Relaxed point defects in Sr2ZnO2Cu2Te2 (I4/mmm)

Each is one defect in a periodic cell, named by the atoms that it adds and removes. Nearby atoms may have rearranged, and its site needn't be the most stable one. Unless it was free, the lattice is the bulk crystal's, which may come from another functional.

Sr in place of one Te atom (Cu18O18Sr19Te17Zn9, charge +3, atomic moments summing to 0.3 μB), relaxed in r2SCAN:
81
Lattice="12.4539 0 0 0 12.4539 0 6.227 6.227 9.8461" pbc="T T T"
Zn 4.145 4.144 0.038
O 6.225 4.145 0.026
Zn 8.309 4.148 0.016
O 4.152 6.218 0.028
O 8.311 6.22 0.008
O 12.458 6.24 0.011
Zn 4.153 8.301 0.016
O 6.225 8.29 0.012
O 6.234 12.454 0.008
Sr 10.355 10.371 1.442
Sr 2.07 2.086 1.506
Sr 10.378 2.098 1.473
Sr 2.097 10.385 1.473
Sr 6.225 2.11 1.616
Sr 2.087 6.249 1.619
Sr 10.35 6.251 1.592
Sr 6.229 10.366 1.592
Sr 6.208 6.236 1.683
Te 12.449 8.378 3.115
Te 8.363 12.453 3.105
Te 8.306 4.154 3.247
Te 12.44 4.181 3.155
Te 4.172 12.453 3.16
Te 4.14 4.146 3.275
Te 4.149 8.319 3.27
Te 8.307 8.302 3.254
Sr 12.379 12.39 4.574
Cu 14.53 4.308 4.833
Cu 10.345 8.155 4.836
Cu 14.552 8.157 4.836
Cu 8.138 10.348 4.811
Cu 8.178 14.566 4.82
Cu 6.231 4.077 4.898
Cu 10.326 4.248 4.855
Cu 4.086 6.234 4.898
Cu 8.368 6.222 4.899
Cu 12.47 6.355 4.865
Cu 6.232 8.359 4.899
Cu 4.303 10.364 4.857
Cu 6.326 12.426 4.86
Cu 4.283 14.547 4.857
Cu 15.394 12.446 5.313
Cu 12.441 15.406 5.305
Cu 12.442 9.409 5.375
Cu 9.386 12.438 5.364
Te 6.234 6.219 6.444
Te 10.423 6.215 6.542
Te 10.354 10.356 6.487
Te 14.532 10.361 6.472
Te 6.244 14.477 6.54
Te 10.369 14.51 6.477
Te 14.522 14.527 6.46
Te 14.495 6.228 6.559
Te 6.239 10.403 6.564
Sr 16.634 16.601 8.139
Sr 8.302 8.266 8.187
Sr 16.633 8.279 8.163
Sr 8.302 16.611 8.165
Sr 12.46 8.276 8.33
Sr 8.297 12.436 8.336
Sr 16.636 12.439 8.297
Sr 12.46 16.606 8.3
Sr 12.463 12.43 8.395
Zn 6.229 6.219 9.798
O 8.316 6.223 9.779
Zn 10.384 6.227 9.813
Zn 14.537 6.227 9.775
O 16.602 6.222 9.762
O 6.23 8.287 9.789
O 10.376 8.304 9.824
O 14.542 8.314 9.798
Zn 6.232 10.375 9.814
O 8.296 10.373 9.829
O 16.618 10.376 9.794
Zn 6.233 14.533 9.78
O 8.317 14.531 9.811
Zn 14.529 14.526 9.838
O 16.6 14.531 9.777
O 6.231 16.6 9.754
O 10.392 16.603 9.805
O 14.525 16.593 9.782

Sr in place of one Te atom (Cu18O18Sr19Te17Zn9, charge -3, atomic moments summing to 0.5 μB), relaxed in r2SCAN:
81
Lattice="12.4539 0 0 0 12.4539 0 6.227 6.227 9.8461" pbc="T T T"
Zn 4.104 4.125 0.036
O 6.136 4.127 0.021
Zn 12.439 8.266 0.017
O 2.073 12.44 0.015
O 4.089 6.208 0.116
O 6.199 8.244 0.133
O 4.215 10.47 0.146
O 2.046 8.345 0.206
Zn 12.432 12.218 0.737
Sr 10.196 10.201 1.286
Sr 10.429 2.004 1.478
Sr 1.966 2.078 1.482
Sr 6.293 2.051 1.556
Sr 10.325 6.145 1.553
Sr 2.065 6.218 1.621
Sr 6.277 10.288 1.58
Sr 6.215 6.178 1.661
Sr 2.269 10.391 1.659
Te 8.532 12.235 3.132
Te 4.163 4.03 3.226
Te 12.404 8.267 3.167
Te 8.393 3.986 3.347
Te 4.158 8.209 3.319
Te 8.32 8.177 3.278
Te 12.491 4.22 3.361
Te 4.528 12.355 3.385
Sr 11.923 11.255 3.881
Cu 14.703 13.046 3.949
Cu 12.575 14.107 4.022
Cu 10.542 2.838 4.422
Cu 14.448 8.447 4.825
Cu 14.617 4.124 4.921
Cu 6.242 4.213 4.865
Cu 4.082 6.026 4.874
Cu 8.241 6.067 4.878
Cu 6.26 8.432 4.858
Cu 8.26 10.231 4.887
Cu 8.491 14.141 4.933
Cu 12.332 6.379 4.961
Cu 10.388 8.352 4.962
Cu 4.089 10.235 4.959
Cu 6.696 12.389 4.967
Cu 4.067 14.561 5.01
Cu 10.897 13.144 5.544
Cu 13.322 12.71 5.764
Te 6.166 6.31 6.438
Te 14.472 6.333 6.449
Te 14.397 10.48 6.448
Te 6.283 14.526 6.434
Te 10.288 6.262 6.526
Te 6.204 10.4 6.555
Te 10.27 10.473 6.554
Te 14.554 14.672 6.744
Te 10.149 14.858 7.108
Sr 16.644 16.714 8.067
Sr 8.241 8.281 8.229
Sr 16.591 8.308 8.2
Sr 12.385 8.358 8.184
Sr 16.578 12.457 8.162
Sr 12.444 16.718 8.221
Sr 8.295 12.467 8.277
Sr 8.07 16.783 8.309
Sr 12.297 12.471 8.395
O 16.416 6.215 9.626
O 18.528 16.472 9.648
O 12.504 6.287 9.747
Zn 14.471 14.467 9.654
O 14.448 16.529 9.745
Zn 14.481 6.24 9.756
Zn 10.373 6.251 9.839
O 10.364 8.27 9.843
O 6.186 8.425 9.75
O 14.502 8.398 9.779
Zn 6.203 10.405 9.786
O 8.307 10.392 9.823
Zn 14.504 10.382 9.771
O 16.586 10.431 9.768
O 6.236 12.45 9.785
O 14.453 12.381 9.844
O 16.54 14.38 9.82
Zn 10.34 14.562 9.813

Sr in place of one Cu atom (Cu17O18Sr19Te18Zn9, charge +1), loosely relaxed in r2SCAN:
81
Lattice="12.4539 0 0 0 12.4539 0 6.227 6.227 9.8461" pbc="T T T"
Zn 4.15 4.154 0
O 6.228 4.152 0.003
Zn 12.456 4.158 0.027
O 4.155 6.227 0.003
O 8.299 6.231 0.003
O 2.066 8.306 0.033
O 10.392 8.304 0.031
O 4.157 10.377 0.006
O 8.294 10.375 0.003
Zn 12.454 12.446 0.034
Zn 4.15 12.451 0.001
O 6.226 12.454 0.006
Sr 2.084 2.08 1.542
Sr 10.348 2.081 1.542
Sr 6.217 2.086 1.587
Sr 2.107 6.293 1.579
Sr 6.216 6.268 1.619
Sr 10.33 6.287 1.577
Sr 2.099 10.335 1.583
Sr 10.331 10.334 1.58
Sr 6.212 10.364 1.621
Te 12.456 4.376 3.119
Te 12.445 12.218 3.153
Te 8.277 12.453 3.245
Te 4.163 4.161 3.253
Te 8.281 4.158 3.257
Te 4.138 8.309 3.328
Te 8.303 8.306 3.315
Te 12.447 8.291 3.322
Te 4.154 12.459 3.256
Cu 4.193 14.541 4.847
Cu 8.253 14.523 4.838
Cu 6.224 4.128 4.91
Cu 14.659 4.346 4.884
Cu 10.271 4.37 4.856
Cu 4.144 6.225 4.923
Cu 8.326 6.228 4.92
Cu 6.223 8.297 4.92
Cu 10.38 8.308 4.943
Cu 14.504 8.303 4.941
Cu 4.153 10.399 4.925
Cu 8.32 10.392 4.923
Cu 14.681 12.29 4.932
Cu 6.217 12.45 4.897
Sr 12.461 14.53 4.935
Cu 12.462 6.252 4.997
Cu 12.485 10.298 5.009
Cu 10.176 12.346 4.958
Te 6.237 6.216 6.522
Te 6.237 10.376 6.525
Te 6.227 14.514 6.521
Te 10.385 6.243 6.592
Te 14.539 6.238 6.591
Te 10.388 10.366 6.583
Te 14.549 10.355 6.599
Te 10.154 14.538 6.698
Te 14.764 14.528 6.709
Sr 8.294 8.293 8.222
Sr 16.65 8.288 8.224
Sr 12.465 8.293 8.255
Sr 8.266 12.406 8.262
Sr 12.466 12.425 8.295
Sr 16.671 12.407 8.26
Sr 8.257 16.636 8.263
Sr 12.465 16.616 8.299
Sr 16.671 16.632 8.257
O 8.302 6.233 9.839
O 16.607 6.227 9.837
O 6.226 8.298 9.843
O 10.379 8.302 9.837
O 14.531 8.301 9.839
O 8.301 10.369 9.839
Zn 14.534 10.381 9.841
O 16.61 10.374 9.84
O 6.232 12.466 9.808
Zn 6.228 14.529 9.843
Zn 10.37 14.529 9.806
O 12.45 14.528 9.844
Zn 14.537 14.531 9.802
O 6.229 16.595 9.81
Zn 14.532 18.678 9.844

Cu in place of one O atom (Cu19O17Sr18Te18Zn9, charge +1), loosely relaxed in r2SCAN:
81
Lattice="12.4539 0 0 0 12.4539 0 6.227 6.227 9.8461" pbc="T T T"
Zn 4.192 4.185 0.034
O 6.227 4.162 -0.001
Zn 8.26 4.185 0.028
O 4.168 6.239 0.004
O 8.285 6.241 0.009
O 12.452 6.253 0.018
O 2.099 8.293 0.007
Zn 4.159 8.301 0
O 6.226 8.307 0.007
O 10.353 8.295 0.002
Zn 12.453 8.286 0.026
O 12.455 10.313 0.025
O 4.152 10.366 0.001
O 8.299 10.366 0.007
Zn 4.182 12.417 0.035
O 6.226 12.43 0.006
Zn 8.271 12.417 0.028
O 10.338 12.46 0.025
Zn 12.449 4.293 0.084
Zn 12.452 12.261 0.149
O 2.116 12.463 0.064
Sr 2.211 2.069 1.607
Sr 6.217 2.082 1.61
Sr 10.228 2.067 1.603
Sr 2.113 6.253 1.623
Sr 6.218 6.259 1.62
Sr 10.319 6.258 1.621
Sr 2.117 10.347 1.637
Sr 10.318 10.344 1.635
Sr 6.217 10.365 1.617
Te 12.449 4.111 3.159
Te 12.452 12.492 3.169
Te 4.185 4.174 3.336
Te 8.272 4.168 3.329
Te 4.163 8.299 3.342
Te 8.288 8.302 3.34
Te 12.453 8.29 3.258
Te 4.183 12.44 3.335
Te 8.271 12.441 3.327
Cu 10.43 4.056 4.835
Cu 14.471 4.063 4.827
Cu 12.45 6.166 4.798
Cu 12.455 10.42 4.769
Cu 14.484 12.546 4.815
Cu 10.424 12.554 4.816
Cu 10.406 8.291 4.919
Cu 14.505 8.289 4.917
Cu 4.13 14.534 4.93
Cu 8.328 14.533 4.932
Cu 12.453 14.543 4.874
Cu 6.233 4.256 5.015
Cu 4.255 6.249 4.991
Cu 8.193 6.243 4.975
Cu 6.225 8.287 4.966
Cu 4.238 10.36 4.983
Cu 8.213 10.363 4.976
Cu 6.235 12.37 5.008
Te 14.471 10.444 6.44
Te 10.44 10.454 6.433
Te 10.413 6.156 6.456
Te 14.488 6.162 6.459
Te 6.229 14.53 6.544
Te 10.393 14.52 6.539
Te 14.517 14.521 6.534
Te 6.229 6.295 6.712
Te 6.227 10.319 6.679
Sr 8.659 8.331 8.06
Sr 16.277 8.328 8.068
Sr 12.464 8.283 8.217
Sr 8.336 12.458 8.24
Sr 12.463 12.457 8.246
Sr 16.588 12.456 8.237
Sr 8.328 16.577 8.246
Sr 12.461 16.582 8.248
Sr 16.597 16.58 8.241
Cu 6.247 8.264 9.335
O 10.435 8.296 9.812
O 14.473 8.294 9.823
O 8.371 10.363 9.842
O 16.533 10.364 9.808
Zn 14.52 14.529 9.845

Cu in place of one O atom (Cu19O17Sr18Te18Zn9, charge -1), relaxed in r2SCAN:
81
Lattice="12.4539 0 0 0 12.4539 0 6.227 6.227 9.8461" pbc="T T T"
Cu -0.001 2.075 0
O 8.143 2.064 0.002
Zn 4.255 4.196 0.006
Zn 8.188 4.199 0.026
O 10.097 4.182 0.002
O 6.229 4.254 0.004
O 12.45 6.231 0.016
O 4.179 6.323 0.005
O 8.274 6.334 0.003
O 10.422 8.305 0.004
O 10.117 12.419 0.028
Zn 12.462 4.294 0.082
Sr 2.285 2.072 1.638
Sr 6.212 2.084 1.635
Sr 2.1 6.238 1.599
Sr 10.327 6.241 1.607
Sr 6.212 6.313 1.617
Sr 6.213 10.328 1.608
Sr 2.102 10.414 1.583
Sr 10.33 10.412 1.596
Sr 10.14 2.085 1.651
Te 12.454 12.518 3.197
Te 12.449 4.133 3.257
Te 4.166 4.185 3.319
Te 8.261 4.199 3.324
Te 4.126 8.313 3.317
Te 8.311 8.319 3.323
Te 12.453 8.322 3.264
Te 4.176 12.439 3.353
Te 8.266 12.441 3.354
Cu 12.452 10.471 4.83
Cu 10.406 4.108 4.88
Cu 14.474 4.123 4.892
Cu 12.473 6.197 4.856
Cu 6.214 8.3 4.922
Cu 10.415 8.271 4.922
Cu 14.488 8.271 4.923
Cu 10.457 12.464 4.87
Cu 14.446 12.476 4.873
Cu 12.468 14.53 4.923
Cu 4.191 14.557 4.921
Cu 8.265 14.569 4.921
Cu 6.211 4.181 4.988
Cu 4.205 6.255 4.955
Cu 8.269 6.268 4.964
Cu 4.235 10.355 4.973
Cu 8.224 10.364 4.976
Cu 6.223 12.357 5.016
Te 10.421 6.182 6.517
Te 14.514 6.194 6.528
Te 10.413 10.39 6.496
Te 14.502 10.39 6.489
Te 10.369 14.511 6.52
Te 14.555 14.519 6.53
Te 6.23 6.244 6.59
Te 6.227 10.31 6.648
Te 6.227 14.509 6.58
Sr 8.54 8.29 8.195
Sr 12.468 8.293 8.211
Sr 16.395 8.305 8.208
Sr 8.349 12.419 8.248
Sr 12.469 12.503 8.235
Sr 12.467 16.518 8.226
Sr 8.355 16.589 8.236
Sr 16.581 16.594 8.246
Sr 16.578 12.414 8.261
O 10.536 8.313 9.844
O 8.562 10.412 9.817
Zn 6.227 14.529 9.845
O 8.259 14.526 9.84
Zn 10.375 14.526 9.845
O 12.453 14.529 9.845
Zn 14.532 14.532 9.842
O 10.406 16.497 9.84
O 14.501 16.507 9.838
O 6.231 16.599 9.827
Zn 6.223 18.536 9.763
O 8.581 18.647 9.842
Zn 10.492 18.631 9.821
O 12.451 18.576 9.84
Zn 14.425 18.635 9.835

Cu in place of one O atom (Cu19O17Sr18Te18Zn9, charge -3), relaxed in r2SCAN:
81
Lattice="12.4539 0 0 0 12.4539 0 6.227 6.227 9.8461" pbc="T T T"
O 4.173 6.323 0
O 8.291 6.322 0.003
O 2.012 8.287 0.01
Zn 4.144 8.299 0.034
O 6.217 8.291 0.031
Zn 8.292 8.281 0.047
O 10.452 8.264 0.045
O 8.261 10.238 0.022
O 4.182 10.266 0.016
O 6.237 12.333 0.033
Zn 4.263 4.172 0.069
Zn 8.214 4.18 0.082
Zn 12.462 8.281 0.073
O 2.381 12.392 0.098
O 12.445 10.343 0.164
O 10.104 12.273 0.221
Zn 12.268 12.28 0.369
Sr 2.118 1.931 1.517
Sr 10.271 1.962 1.574
Sr 6.235 2.057 1.573
Sr 2.081 6.146 1.559
Sr 10.361 6.14 1.579
Sr 6.207 10.272 1.64
Sr 2.103 10.357 1.639
Sr 6.198 6.235 1.69
Sr 10.292 10.267 1.712
Te 4.038 4.013 3.135
Te 12.458 3.98 3.158
Te 8.351 4.051 3.207
Te 12.462 8.111 3.287
Te 4.081 8.248 3.306
Te 4.172 12.436 3.304
Te 8.248 12.401 3.323
Te 8.321 8.198 3.354
Te 12.463 12.35 3.426
Cu 7.297 6.181 4.635
Cu 6.15 4.07 4.659
Cu 4.909 6.17 4.678
Cu 14.445 4.132 4.84
Cu 10.469 4.163 4.835
Cu 12.486 10.15 4.845
Cu 12.519 5.931 4.931
Cu 10.424 8.425 4.942
Cu 8.337 10.243 4.931
Cu 4.156 10.289 4.895
Cu 6.198 12.727 4.936
Cu 10.322 12.722 4.864
Cu 14.583 12.686 4.908
Cu 4.204 14.529 4.917
Cu 8.229 14.5 4.911
Cu 6.174 8.385 5.027
Cu 14.489 8.399 4.967
Cu 12.456 14.494 4.971
Te 10.392 6.233 6.437
Te 14.646 6.215 6.442
Te 6.231 10.584 6.449
Te 14.49 10.53 6.479
Te 10.473 10.558 6.456
Te 10.336 14.647 6.579
Te 14.572 14.629 6.595
Te 6.224 14.739 6.598
Te 6.267 6.652 7.162
Sr 12.498 8.282 8.128
Sr 8.689 8.51 8.074
Sr 16.327 8.54 8.12
Sr 8.345 12.498 8.229
Sr 16.611 12.496 8.25
Sr 12.47 12.546 8.301
Sr 12.469 16.576 8.254
Sr 16.626 16.686 8.335
Sr 8.303 16.753 8.311
Cu 6.261 8.106 9.389
O 10.577 8.305 9.718
O 14.405 8.264 9.737
Zn 6.271 10.367 9.659
O 8.568 10.442 9.732
O 16.363 10.436 9.781
O 12.474 10.465 9.842
O 6.24 12.367 9.812
Zn 14.438 18.628 9.832
Zn 10.5 18.658 9.822

Cu in place of one O atom (Cu19O17Sr18Te18Zn9, charge -2, atomic moments summing to 0.5 μB), loosely relaxed in r2SCAN:
81
Lattice="12.4539 0 0 0 12.4539 0 6.227 6.227 9.8461" pbc="T T T"
Zn 4.267 4.186 0.035
O 6.249 4.243 0.017
O 8.285 6.321 0.003
O 2.022 8.28 0.01
Zn 4.145 8.303 0.02
O 6.221 8.293 0.031
Zn 8.295 8.289 0.036
O 10.44 8.262 0.045
O 4.185 10.273 0.004
O 8.264 10.255 0.012
O 6.241 12.348 0.023
Zn 8.221 12.4 0.029
Zn 8.207 4.192 0.066
Zn 12.462 8.271 0.074
O 2.374 12.406 0.097
O 12.45 10.329 0.163
O 10.128 12.289 0.248
Zn 12.287 12.261 0.301
Sr 2.162 1.97 1.517
Sr 10.246 1.994 1.579
Sr 6.23 2.074 1.579
Sr 10.353 6.15 1.585
Sr 2.088 6.159 1.559
Sr 6.204 10.292 1.632
Sr 2.107 10.371 1.64
Sr 6.197 6.258 1.659
Sr 10.301 10.281 1.722
Te 12.458 4.005 3.147
Te 4.064 4.074 3.211
Te 8.336 4.107 3.286
Te 12.46 8.127 3.273
Te 4.084 8.241 3.299
Te 8.243 12.421 3.323
Te 4.176 12.451 3.303
Te 8.318 8.201 3.359
Te 12.454 12.384 3.359
Cu 7.306 6.18 4.668
Cu 6.148 4.045 4.755
Cu 14.414 4.12 4.847
Cu 4.857 6.173 4.767
Cu 12.478 10.189 4.8
Cu 10.336 12.708 4.841
Cu 10.508 4.16 4.856
Cu 12.519 5.951 4.918
Cu 6.161 8.382 4.946
Cu 10.43 8.417 4.941
Cu 4.157 10.299 4.884
Cu 8.338 10.267 4.924
Cu 14.557 12.679 4.867
Cu 4.203 14.515 4.931
Cu 8.229 14.492 4.933
Cu 12.458 14.51 4.949
Cu 14.482 8.401 4.952
Cu 6.199 12.673 4.965
Te 10.393 6.23 6.447
Te 14.658 6.213 6.435
Te 6.233 10.523 6.452
Te 10.474 10.543 6.454
Te 14.488 10.52 6.464
Te 10.354 14.625 6.566
Te 14.562 14.608 6.58
Te 6.22 14.696 6.631
Te 6.235 6.551 7.129
Sr 12.504 8.27 8.136
Sr 8.694 8.493 8.065
Sr 16.313 8.535 8.104
Sr 8.349 12.487 8.223
Sr 12.474 16.586 8.243
Sr 12.473 12.544 8.276
Sr 16.604 12.475 8.251
Sr 8.326 16.716 8.313
Sr 16.603 16.65 8.346
Cu 6.26 8.112 9.38
O 10.57 8.316 9.733
Zn 6.28 10.374 9.674
O 14.412 8.264 9.758
O 8.566 10.429 9.757
O 16.356 10.415 9.807
O 6.237 12.365 9.811
O 10.407 12.544 9.836
Zn 10.501 18.656 9.82

Cu in place of one Te atom (Cu19O18Sr18Te17Zn9, charge -1), relaxed in r2SCAN:
81
Lattice="12.4539 0 0 0 12.4539 0 6.227 6.227 9.8461" pbc="T T T"
O 6.224 0.008 0.012
O 4.167 2.098 0.004
O 8.29 2.089 0.002
O 2.083 4.175 0.003
O 10.369 4.161 0.003
O 12.447 6.23 0.014
O 2.091 8.275 0.002
O 10.361 8.291 0.002
O 4.18 10.359 -0.001
Zn 12.458 12.448 0.597
Sr 6.221 6.234 1.533
Sr 2.053 2.07 1.597
Sr 6.218 2.069 1.594
Sr 10.388 2.063 1.602
Sr 2.043 6.237 1.597
Sr 10.39 6.24 1.594
Sr 2.059 10.397 1.591
Sr 6.218 10.411 1.592
Sr 10.383 10.402 1.595
Cu 12.453 12.45 3.055
Te 4.16 4.166 3.24
Te 8.297 4.158 3.242
Te 4.162 8.292 3.237
Te 8.289 8.294 3.242
Te 12.456 4.053 3.369
Te 12.462 8.409 3.367
Te 4.045 12.457 3.359
Te 8.39 12.459 3.371
Cu 6.233 4.106 4.892
Cu 10.307 4.19 4.915
Cu 14.609 4.201 4.916
Cu 4.106 6.229 4.895
Cu 8.342 6.225 4.893
Cu 12.451 6.231 4.89
Cu 10.312 8.247 4.909
Cu 14.613 8.235 4.91
Cu 6.229 8.342 4.895
Cu 4.209 10.304 4.907
Cu 8.25 10.305 4.913
Cu 12.453 10.718 4.869
Cu 6.217 12.449 4.891
Cu 10.704 12.453 4.852
Cu 14.2 12.452 4.86
Cu 12.452 14.184 4.862
Cu 4.205 14.602 4.907
Cu 8.259 14.608 4.916
Te 6.225 6.221 6.462
Te 10.368 10.362 6.513
Te 14.55 10.355 6.501
Te 10.365 14.538 6.516
Te 14.552 14.538 6.51
Te 10.39 6.22 6.554
Te 14.52 6.222 6.561
Te 6.228 10.382 6.559
Te 6.229 14.514 6.553
Sr 12.464 8.318 8.228
Sr 8.335 12.44 8.229
Sr 12.468 12.437 8.173
Sr 16.59 12.441 8.229
Sr 12.463 16.567 8.226
Sr 8.268 8.247 8.266
Sr 16.661 8.247 8.268
Sr 8.27 16.639 8.259
Sr 16.659 16.638 8.262
O 8.383 6.221 9.795
Zn 10.386 6.227 9.829
Zn 14.524 6.228 9.828
O 16.535 6.221 9.804
O 6.232 8.367 9.806
Zn 6.228 10.382 9.832
Zn 10.375 10.377 9.828
O 12.461 10.382 9.804
Zn 14.538 10.372 9.829
O 10.389 12.447 9.804
O 14.53 12.449 9.805
Zn 6.228 14.525 9.829
Zn 10.378 14.528 9.818
O 12.46 14.514 9.802
Zn 14.533 14.533 9.822
O 6.233 16.532 9.791
O 14.503 16.595 9.845

Cu in place of one Te atom (Cu19O18Sr18Te17Zn9, charge -3, atomic moments summing to 1 μB), relaxed in r2SCAN:
81
Lattice="12.4539 0 0 0 12.4539 0 6.227 6.227 9.8461" pbc="T T T"
O 4.19 2.086 0.024
O 8.278 2.089 0.034
O 2.09 4.172 0.034
O 10.363 4.173 0.035
Zn 12.456 4.157 0.011
O 2.089 8.262 0.024
O 10.365 8.262 0.024
Zn 12.455 8.288 0.02
O 4.19 10.362 0.023
O 8.279 10.362 0.031
Zn 4.164 12.449 0.021
Zn 8.295 12.45 0.007
Zn 12.433 12.472 0.589
Sr 6.218 6.237 1.536
Sr 6.22 2.076 1.603
Sr 2.055 6.237 1.604
Sr 10.377 6.234 1.603
Sr 6.216 10.399 1.603
Sr 2.004 2.042 1.687
Sr 10.407 2.047 1.686
Sr 10.409 10.45 1.685
Sr 2.001 10.453 1.692
Cu 12.434 12.472 2.979
Te 4.159 4.163 3.269
Te 8.292 4.168 3.292
Te 4.155 8.302 3.277
Te 8.295 8.302 3.269
Te 12.446 8.34 3.334
Te 4.115 12.461 3.335
Te 12.459 4.155 3.362
Te 8.297 12.456 3.356
Cu 10.672 12.482 4.638
Cu 12.414 14.232 4.64
Cu 12.425 10.738 4.662
Cu 14.167 12.487 4.662
Cu 6.209 4.135 4.924
Cu 10.345 4.098 4.949
Cu 14.588 4.131 4.945
Cu 4.143 6.23 4.92
Cu 8.306 6.254 4.924
Cu 12.461 6.275 4.935
Cu 6.232 8.296 4.918
Cu 10.341 8.268 4.938
Cu 14.548 8.257 4.928
Cu 8.316 10.335 4.942
Cu 4.194 10.359 4.928
Cu 6.182 12.432 4.933
Cu 4.176 14.57 4.937
Cu 8.342 14.572 4.948
Te 6.228 6.22 6.535
Te 10.398 10.366 6.541
Te 14.54 10.364 6.52
Te 14.536 14.506 6.544
Te 10.378 6.204 6.559
Te 14.537 6.208 6.57
Te 6.243 10.359 6.569
Te 6.241 14.52 6.558
Te 10.401 14.498 6.576
Sr 12.468 8.306 8.23
Sr 8.34 12.431 8.235
Sr 12.479 12.424 8.158
Sr 16.599 12.434 8.231
Sr 12.47 16.562 8.233
Sr 8.294 8.252 8.319
Sr 16.643 8.262 8.312
Sr 8.286 16.617 8.328
Sr 16.652 16.61 8.317
O 8.396 6.223 9.809
O 12.464 6.225 9.835
O 16.519 6.222 9.797
O 6.23 8.388 9.799
Zn 10.371 10.361 9.815
O 12.462 10.386 9.823
Zn 14.542 10.364 9.819
O 6.227 12.442 9.836
O 10.396 12.443 9.826
O 14.52 12.444 9.823
Zn 10.371 14.533 9.809
O 12.462 14.51 9.826
Zn 14.544 14.534 9.812
O 6.229 16.51 9.808

Cu in place of one Te atom (Cu19O18Sr18Te17Zn9, charge -2, atomic moments summing to 0.5 μB), loosely relaxed in r2SCAN:
81
Lattice="12.4539 0 0 0 12.4539 0 6.227 6.227 9.8461" pbc="T T T"
O 4.171 2.1 0.009
O 8.284 2.084 0.021
O 2.088 4.174 0.009
O 10.373 4.168 0.025
O 12.449 6.224 0
Zn 0.002 8.296 0.002
O 2.086 8.27 0.012
O 10.358 8.285 0.01
O 4.185 10.364 0.009
O 8.277 10.364 0.004
Zn 4.161 12.452 0
Zn 12.444 12.462 0.593
Sr 6.221 6.234 1.528
Sr 2.022 2.04 1.626
Sr 6.227 2.068 1.593
Sr 10.395 2.051 1.648
Sr 2.044 6.241 1.594
Sr 10.391 6.23 1.595
Sr 2.029 10.43 1.649
Sr 6.215 10.408 1.589
Sr 10.406 10.439 1.623
Cu 12.445 12.462 3.021
Te 4.167 4.169 3.242
Te 8.283 8.288 3.245
Te 8.297 4.161 3.268
Te 4.155 8.299 3.256
Te 12.449 8.366 3.34
Te 4.107 12.467 3.329
Te 12.468 4.114 3.369
Te 8.323 12.449 3.354
Cu 14.211 12.406 4.744
Cu 10.679 12.502 4.747
Cu 12.49 10.724 4.767
Cu 12.403 14.195 4.771
Cu 6.23 4.099 4.903
Cu 10.326 4.161 4.939
Cu 14.617 4.189 4.925
Cu 4.107 6.234 4.9
Cu 8.347 6.23 4.903
Cu 12.442 6.258 4.907
Cu 10.317 8.233 4.911
Cu 6.226 8.34 4.899
Cu 14.578 8.262 4.918
Cu 4.19 10.342 4.916
Cu 8.263 10.304 4.919
Cu 6.197 12.456 4.91
Cu 4.216 14.592 4.906
Cu 8.286 14.587 4.932
Te 6.226 6.222 6.468
Te 10.392 10.372 6.48
Te 14.541 14.51 6.475
Te 10.386 6.216 6.566
Te 14.525 6.224 6.56
Te 14.57 10.337 6.555
Te 6.233 10.377 6.561
Te 6.234 14.519 6.566
Te 10.355 14.534 6.575
Sr 12.461 8.319 8.226
Sr 8.344 12.433 8.226
Sr 12.476 12.431 8.153
Sr 16.59 12.443 8.231
Sr 12.47 16.558 8.223
Sr 16.661 8.245 8.292
Sr 8.281 8.256 8.279
Sr 8.272 16.635 8.298
Sr 16.65 16.625 8.276
O 8.387 6.229 9.797
O 12.456 6.233 9.839
Zn 14.522 6.227 9.831
O 16.527 6.216 9.788
O 6.238 8.375 9.791
Zn 6.228 10.382 9.839
Zn 10.377 10.373 9.835
O 12.463 10.384 9.807
Zn 14.546 10.363 9.803
O 10.393 12.443 9.806
O 14.527 12.446 9.811
Zn 10.371 14.534 9.787
O 12.464 14.51 9.804
Zn 14.536 14.53 9.831
O 6.225 16.527 9.796
